Relaxed structures: Tl2H2I3Br

Biaxial strain was applied to Tl2H2I3Br in the (001) plane. Positive strain is tensile. Indices refer to the conventional cell of the ordered crystal (Fmm2). The atoms and the rest of the lattice relaxed, so that the only stress is the imposed one.

Tl2H2I3Br (Fmm2), relaxed in HSE06 (our DFT code):
{"group": "Fmm2", "cell": {"a": 8.58, "b": 11.299, "c": 11.31}, "sites": [["Br", "4a", 0, 0, 0.1605], ["H", "4a", 0, 0, 0.026], ["H", "4a", 0, 0, 0.4916], ["I", "4a", 0, 0, 0.8306], ["I", "8c", 0, 0.1683, 0.4902], ["Tl", "8b", 0.25, 0.25, 0.2555]]}

Tl2H2I3Br (Fmm2), relaxed in LDA (GPAW):
{"group": "Fmm2", "cell": {"a": 7.768, "b": 10.839, "c": 10.82}, "sites": [["Br", "4a", 0, 0, 0.1701], ["H", "4a", 0, 0, 0.0198], ["H", "4a", 0, 0, 0.4963], ["I", "4a", 0, 0, 0.8337], ["I", "8c", 0, 0.175, 0.4935], ["Tl", "8b", 0.25, 0.25, 0.2465]]}

Tl2H2I3Br (Fmm2), relaxed in SCAN+rVV10 (VASP):
{"group": "Fmm2", "cell": {"a": 8.013, "b": 11.192, "c": 11.169}, "sites": [["Br", "4a", 0, 0, 0.3349], ["H", "4a", 0, 0, 0.0067], ["H", "4a", 0, 0, 0.4731], ["I", "4a", 0, 0, 0.6669], ["I", "8c", 0, 0.1698, 0.0088], ["Tl", "8b", 0.25, 0.25, 0.2503]]}

Tl2H2I3Br (Fmm2), relaxed in HISS (our DFT code):
{"group": "Fmm2", "cell": {"a": 8.448, "b": 11.189, "c": 11.249}, "sites": [["Br", "4a", 0, 0, 0.1631], ["H", "4a", 0, 0, 0.031], ["H", "4a", 0, 0, 0.4919], ["I", "4a", 0, 0, 0.8277], ["I", "8c", 0, 0.1692, 0.4894], ["Tl", "8b", 0.25, 0.25, 0.2537]]}

Tl2H2I3Br (Fmm2), -1% biaxial strain in the (001) plane, relaxed in HSE06 (our DFT code):
{"group": "Fmm2", "cell": {"a": 8.5, "b": 11.186, "c": 11.357}, "sites": [["Br", "4a", 0, 0, 0.8401], ["H", "4a", 0, 0, 0.5075], ["H", "4a", 0, 0, 0.9742], ["I", "4a", 0, 0, 0.1688], ["I", "8c", 0, 0.1697, 0.5093], ["Tl", "8b", 0.25, 0.25, 0.2454]]}

Tl2H2I3Br (Fmm2), -1% biaxial strain in the (001) plane, relaxed in PBEsol (our DFT code):
{"group": "Fmm2", "cell": {"a": 8.028, "b": 10.897, "c": 11.037}, "sites": [["Br", "4a", 0, 0, 0.666], ["H", "4a", 0, 0, 0.5202], ["H", "4a", 0, 0, 0.9961], ["I", "4a", 0, 0, 0.3348], ["I", "8c", 0, 0.1744, 0.9935], ["Tl", "8b", 0.25, 0.25, 0.2479]]}

Tl2H2I3Br (Fmm2), -1% biaxial strain in the (001) plane, relaxed in r2SCAN (our DFT code):
{"group": "Fmm2", "cell": {"a": 8.186, "b": 11.164, "c": 11.307}, "sites": [["Br", "4a", 0, 0, 0.8382], ["H", "4a", 0, 0, 0.5052], ["H", "4a", 0, 0, 0.9767], ["I", "4a", 0, 0, 0.1643], ["I", "8c", 0, 0.1703, 0.5074], ["Tl", "8b", 0.25, 0.25, 0.2504]]}

Tl2H2I3Br (Fmm2), -1% biaxial strain in the (001) plane, relaxed in LDA (GPAW):
{"group": "Fmm2", "cell": {"a": 7.688, "b": 10.733, "c": 10.896}, "sites": [["Br", "4a", 0, 0, 0.331], ["H", "4a", 0, 0, 0.0031], ["H", "4a", 0, 0, 0.4804], ["I", "4a", 0, 0, 0.665], ["I", "8c", 0, 0.1764, 0.0063], ["Tl", "8b", 0.25, 0.25, 0.2539]]}

Tl2H2I3Br (Fmm2), -1% biaxial strain in the (001) plane, relaxed in SCAN+rVV10 (VASP):
{"group": "Fmm2", "cell": {"a": 7.934, "b": 11.081, "c": 11.237}, "sites": [["Br", "4a", 0, 0, 0.3363], ["H", "4a", 0, 0, 0.0059], ["H", "4a", 0, 0, 0.4737], ["I", "4a", 0, 0, 0.6662], ["I", "8c", 0, 0.1712, 0.0084], ["Tl", "8b", 0.25, 0.25, 0.2505]]}

Tl2H2I3Br (Fmm2), -1% biaxial strain in the (001) plane, relaxed in HISS (our DFT code):
{"group": "Fmm2", "cell": {"a": 8.364, "b": 11.078, "c": 11.309}, "sites": [["Br", "4a", 0, 0, 0.6623], ["H", "4a", 0, 0, 0.5309], ["H", "4a", 0, 0, 0.9925], ["I", "4a", 0, 0, 0.3284], ["I", "8c", 0, 0.1706, 0.9898], ["Tl", "8b", 0.25, 0.25, 0.2532]]}

Tl2H2I3Br (Fmm2), -0.5% biaxial strain in the (001) plane, relaxed in HSE06 (our DFT code):
{"group": "Fmm2", "cell": {"a": 8.543, "b": 11.242, "c": 11.331}, "sites": [["Br", "4a", 0, 0, 0.1602], ["H", "4a", 0, 0, 0.0259], ["H", "4a", 0, 0, 0.4921], ["I", "4a", 0, 0, 0.8309], ["I", "8c", 0, 0.169, 0.4904], ["Tl", "8b", 0.25, 0.25, 0.255]]}

Tl2H2I3Br (Fmm2), -0.5% biaxial strain in the (001) plane, relaxed in PBEsol (our DFT code):
{"group": "Fmm2", "cell": {"a": 8.068, "b": 10.952, "c": 11.004}, "sites": [["Br", "4a", 0, 0, 0.3335], ["H", "4a", 0, 0, 0.0042], ["H", "4a", 0, 0, 0.4797], ["I", "4a", 0, 0, 0.6658], ["I", "8c", 0, 0.1737, 0.0066], ["Tl", "8b", 0.25, 0.25, 0.2518]]}

Tl2H2I3Br (Fmm2), -0.5% biaxial strain in the (001) plane, relaxed in r2SCAN (our DFT code):
{"group": "Fmm2", "cell": {"a": 8.227, "b": 11.221, "c": 11.275}, "sites": [["Br", "4a", 0, 0, 0.1623], ["H", "4a", 0, 0, 0.0234], ["H", "4a", 0, 0, 0.4944], ["I", "4a", 0, 0, 0.8353], ["I", "8c", 0, 0.1696, 0.4925], ["Tl", "8b", 0.25, 0.25, 0.2498]]}

Tl2H2I3Br (Fmm2), -0.5% biaxial strain in the (001) plane, relaxed in LDA (GPAW):
{"group": "Fmm2", "cell": {"a": 7.727, "b": 10.787, "c": 10.857}, "sites": [["Br", "4a", 0, 0, 0.3304], ["H", "4a", 0, 0, 0.0034], ["H", "4a", 0, 0, 0.4803], ["I", "4a", 0, 0, 0.6656], ["I", "8c", 0, 0.1757, 0.0064], ["Tl", "8b", 0.25, 0.25, 0.2537]]}

Tl2H2I3Br (Fmm2), -0.5% biaxial strain in the (001) plane, relaxed in SCAN+rVV10 (VASP):
{"group": "Fmm2", "cell": {"a": 7.974, "b": 11.137, "c": 11.202}, "sites": [["Br", "4a", 0, 0, 0.3356], ["H", "4a", 0, 0, 0.0064], ["H", "4a", 0, 0, 0.4733], ["I", "4a", 0, 0, 0.6665], ["I", "8c", 0, 0.1705, 0.0087], ["Tl", "8b", 0.25, 0.25, 0.2504]]}

Tl2H2I3Br (Fmm2), -0.5% biaxial strain in the (001) plane, relaxed in HISS (our DFT code):
{"group": "Fmm2", "cell": {"a": 8.406, "b": 11.134, "c": 11.279}, "sites": [["Br", "4a", 0, 0, 0.1627], ["H", "4a", 0, 0, 0.0309], ["H", "4a", 0, 0, 0.4922], ["I", "4a", 0, 0, 0.828], ["I", "8c", 0, 0.1699, 0.4896], ["Tl", "8b", 0.25, 0.25, 0.2535]]}

Tl2H2I3Br (Fmm2), +0.5% biaxial strain in the (001) plane, relaxed in HSE06 (our DFT code):
{"group": "Fmm2", "cell": {"a": 8.629, "b": 11.355, "c": 11.282}, "sites": [["Br", "4a", 0, 0, 0.1609], ["H", "4a", 0, 0, 0.026], ["H", "4a", 0, 0, 0.4913], ["I", "4a", 0, 0, 0.8302], ["I", "8c", 0, 0.1676, 0.49], ["Tl", "8b", 0.25, 0.25, 0.2558]]}

Tl2H2I3Br (Fmm2), +0.5% biaxial strain in the (001) plane, relaxed in PBEsol (our DFT code):
{"group": "Fmm2", "cell": {"a": 8.149, "b": 11.062, "c": 10.939}, "sites": [["Br", "4a", 0, 0, 0.1674], ["H", "4a", 0, 0, 0.0205], ["H", "4a", 0, 0, 0.4953], ["I", "4a", 0, 0, 0.8331], ["I", "8c", 0, 0.1723, 0.4933], ["Tl", "8b", 0.25, 0.25, 0.2486]]}

Tl2H2I3Br (Fmm2), +0.5% biaxial strain in the (001) plane, relaxed in r2SCAN (our DFT code):
{"group": "Fmm2", "cell": {"a": 8.31, "b": 11.333, "c": 11.214}, "sites": [["Br", "4a", 0, 0, 0.1633], ["H", "4a", 0, 0, 0.0237], ["H", "4a", 0, 0, 0.4938], ["I", "4a", 0, 0, 0.8344], ["I", "8c", 0, 0.1682, 0.4922], ["Tl", "8b", 0.25, 0.25, 0.2502]]}

Tl2H2I3Br (Fmm2), +0.5% biaxial strain in the (001) plane, relaxed in LDA (GPAW):
{"group": "Fmm2", "cell": {"a": 7.804, "b": 10.895, "c": 10.784}, "sites": [["Br", "4a", 0, 0, 0.8294], ["H", "4a", 0, 0, 0.5041], ["H", "4a", 0, 0, 0.98], ["I", "4a", 0, 0, 0.1669], ["I", "8c", 0, 0.1743, 0.5065], ["Tl", "8b", 0.25, 0.25, 0.2533]]}

Tl2H2I3Br (Fmm2), +0.5% biaxial strain in the (001) plane, relaxed in SCAN+rVV10 (VASP):
{"group": "Fmm2", "cell": {"a": 8.054, "b": 11.249, "c": 11.136}, "sites": [["Br", "4a", 0, 0, 0.3345], ["H", "4a", 0, 0, 0.007], ["H", "4a", 0, 0, 0.4731], ["I", "4a", 0, 0, 0.6674], ["I", "8c", 0, 0.1692, 0.0088], ["Tl", "8b", 0.25, 0.25, 0.2501]]}

Tl2H2I3Br (Fmm2), +0.5% biaxial strain in the (001) plane, relaxed in HISS (our DFT code):
{"group": "Fmm2", "cell": {"a": 8.491, "b": 11.246, "c": 11.222}, "sites": [["Br", "4a", 0, 0, 0.6635], ["H", "4a", 0, 0, 0.531], ["H", "4a", 0, 0, 0.9915], ["I", "4a", 0, 0, 0.3274], ["I", "8c", 0, 0.1685, 0.9893], ["Tl", "8b", 0.25, 0.25, 0.254]]}

Tl2H2I3Br (Fmm2), +1% biaxial strain in the (001) plane, relaxed in HSE06 (our DFT code):
{"group": "Fmm2", "cell": {"a": 8.672, "b": 11.412, "c": 11.26}, "sites": [["Br", "4a", 0, 0, 0.6612], ["H", "4a", 0, 0, 0.526], ["H", "4a", 0, 0, 0.9909], ["I", "4a", 0, 0, 0.3299], ["I", "8c", 0, 0.1669, 0.9897], ["Tl", "8b", 0.25, 0.25, 0.2563]]}

Tl2H2I3Br (Fmm2), +1% biaxial strain in the (001) plane, relaxed in PBEsol (our DFT code):
{"group": "Fmm2", "cell": {"a": 8.19, "b": 11.117, "c": 10.908}, "sites": [["Br", "4a", 0, 0, 0.6678], ["H", "4a", 0, 0, 0.5206], ["H", "4a", 0, 0, 0.995], ["I", "4a", 0, 0, 0.3326], ["I", "8c", 0, 0.1716, 0.9932], ["Tl", "8b", 0.25, 0.25, 0.2488]]}

Tl2H2I3Br (Fmm2), +1% biaxial strain in the (001) plane, relaxed in r2SCAN (our DFT code):
{"group": "Fmm2", "cell": {"a": 8.351, "b": 11.39, "c": 11.184}, "sites": [["Br", "4a", 0, 0, 0.1637], ["H", "4a", 0, 0, 0.0238], ["H", "4a", 0, 0, 0.4935], ["I", "4a", 0, 0, 0.834], ["I", "8c", 0, 0.1676, 0.492], ["Tl", "8b", 0.25, 0.25, 0.2505]]}

Tl2H2I3Br (Fmm2), +1% biaxial strain in the (001) plane, relaxed in LDA (GPAW):
{"group": "Fmm2", "cell": {"a": 7.843, "b": 10.95, "c": 10.749}, "sites": [["Br", "4a", 0, 0, 0.6711], ["H", "4a", 0, 0, 0.5201], ["H", "4a", 0, 0, 0.9957], ["I", "4a", 0, 0, 0.3325], ["I", "8c", 0, 0.1736, 0.9934], ["Tl", "8b", 0.25, 0.25, 0.2469]]}

Tl2H2I3Br (Fmm2), +1% biaxial strain in the (001) plane, relaxed in SCAN+rVV10 (VASP):
{"group": "Fmm2", "cell": {"a": 8.094, "b": 11.305, "c": 11.101}, "sites": [["Br", "4a", 0, 0, 0.334], ["H", "4a", 0, 0, 0.0072], ["H", "4a", 0, 0, 0.4731], ["I", "4a", 0, 0, 0.6678], ["I", "8c", 0, 0.1685, 0.0088], ["Tl", "8b", 0.25, 0.25, 0.2501]]}

Tl2H2I3Br (Fmm2), +1% biaxial strain in the (001) plane, relaxed in HISS (our DFT code):
{"group": "Fmm2", "cell": {"a": 8.533, "b": 11.302, "c": 11.195}, "sites": [["Br", "4a", 0, 0, 0.3361], ["H", "4a", 0, 0, 0.0088], ["H", "4a", 0, 0, 0.4689], ["I", "4a", 0, 0, 0.6729], ["I", "8c", 0, 0.1678, 0.0109], ["Tl", "8b", 0.25, 0.25, 0.2457]]}

Tl2H2I3Br (Fmm2), +1% biaxial strain in the (001) plane, other dimensions held, relaxed in HSE06 (our DFT code):
{"group": "Fmm2", "cell": {"a": 8.672, "b": 11.412, "c": 11.323}, "sites": [["Br", "4a", 0, 0, 0.6604], ["H", "4a", 0, 0, 0.5264], ["H", "4a", 0, 0, 0.99], ["I", "4a", 0, 0, 0.33], ["I", "8c", 0, 0.1669, 0.9891], ["Tl", "8b", 0.25, 0.25, 0.2576]]}

Tl2H2I3Br (Fmm2), +1% biaxial strain in the (001) plane, other dimensions held, relaxed in PBEsol (our DFT code):
{"group": "Fmm2", "cell": {"a": 8.19, "b": 11.117, "c": 10.972}, "sites": [["Br", "4a", 0, 0, 0.6668], ["H", "4a", 0, 0, 0.5205], ["H", "4a", 0, 0, 0.995], ["I", "4a", 0, 0, 0.3331], ["I", "8c", 0, 0.1717, 0.9931], ["Tl", "8b", 0.25, 0.25, 0.2492]]}

Tl2H2I3Br (Fmm2), +1% biaxial strain in the (001) plane, other dimensions held, relaxed in LDA (GPAW):
{"group": "Fmm2", "cell": {"a": 7.843, "b": 10.95, "c": 10.819}, "sites": [["Br", "4a", 0, 0, 0.67], ["H", "4a", 0, 0, 0.5201], ["H", "4a", 0, 0, 0.9956], ["I", "4a", 0, 0, 0.3331], ["I", "8c", 0, 0.1737, 0.9934], ["Tl", "8b", 0.25, 0.25, 0.2472]]}

Tl2H2I3Br (Fmm2), +1% biaxial strain in the (001) plane, other dimensions held, relaxed in SCAN+rVV10 (VASP):
{"group": "Fmm2", "cell": {"a": 8.094, "b": 11.305, "c": 11.168}, "sites": [["Br", "4a", 0, 0, 0.3348], ["H", "4a", 0, 0, 0.0075], ["H", "4a", 0, 0, 0.4729], ["I", "4a", 0, 0, 0.6673], ["I", "8c", 0, 0.1686, 0.009], ["Tl", "8b", 0.25, 0.25, 0.2497]]}

Tl2H2I3Br (Fmm2), +1% biaxial strain in the (001) plane, other dimensions held, relaxed in HISS (our DFT code):
{"group": "Fmm2", "cell": {"a": 8.533, "b": 11.302, "c": 11.247}, "sites": [["Br", "4a", 0, 0, 0.3369], ["H", "4a", 0, 0, 0.0092], ["H", "4a", 0, 0, 0.4689], ["I", "4a", 0, 0, 0.673], ["I", "8c", 0, 0.1677, 0.0112], ["Tl", "8b", 0.25, 0.25, 0.2449]]}
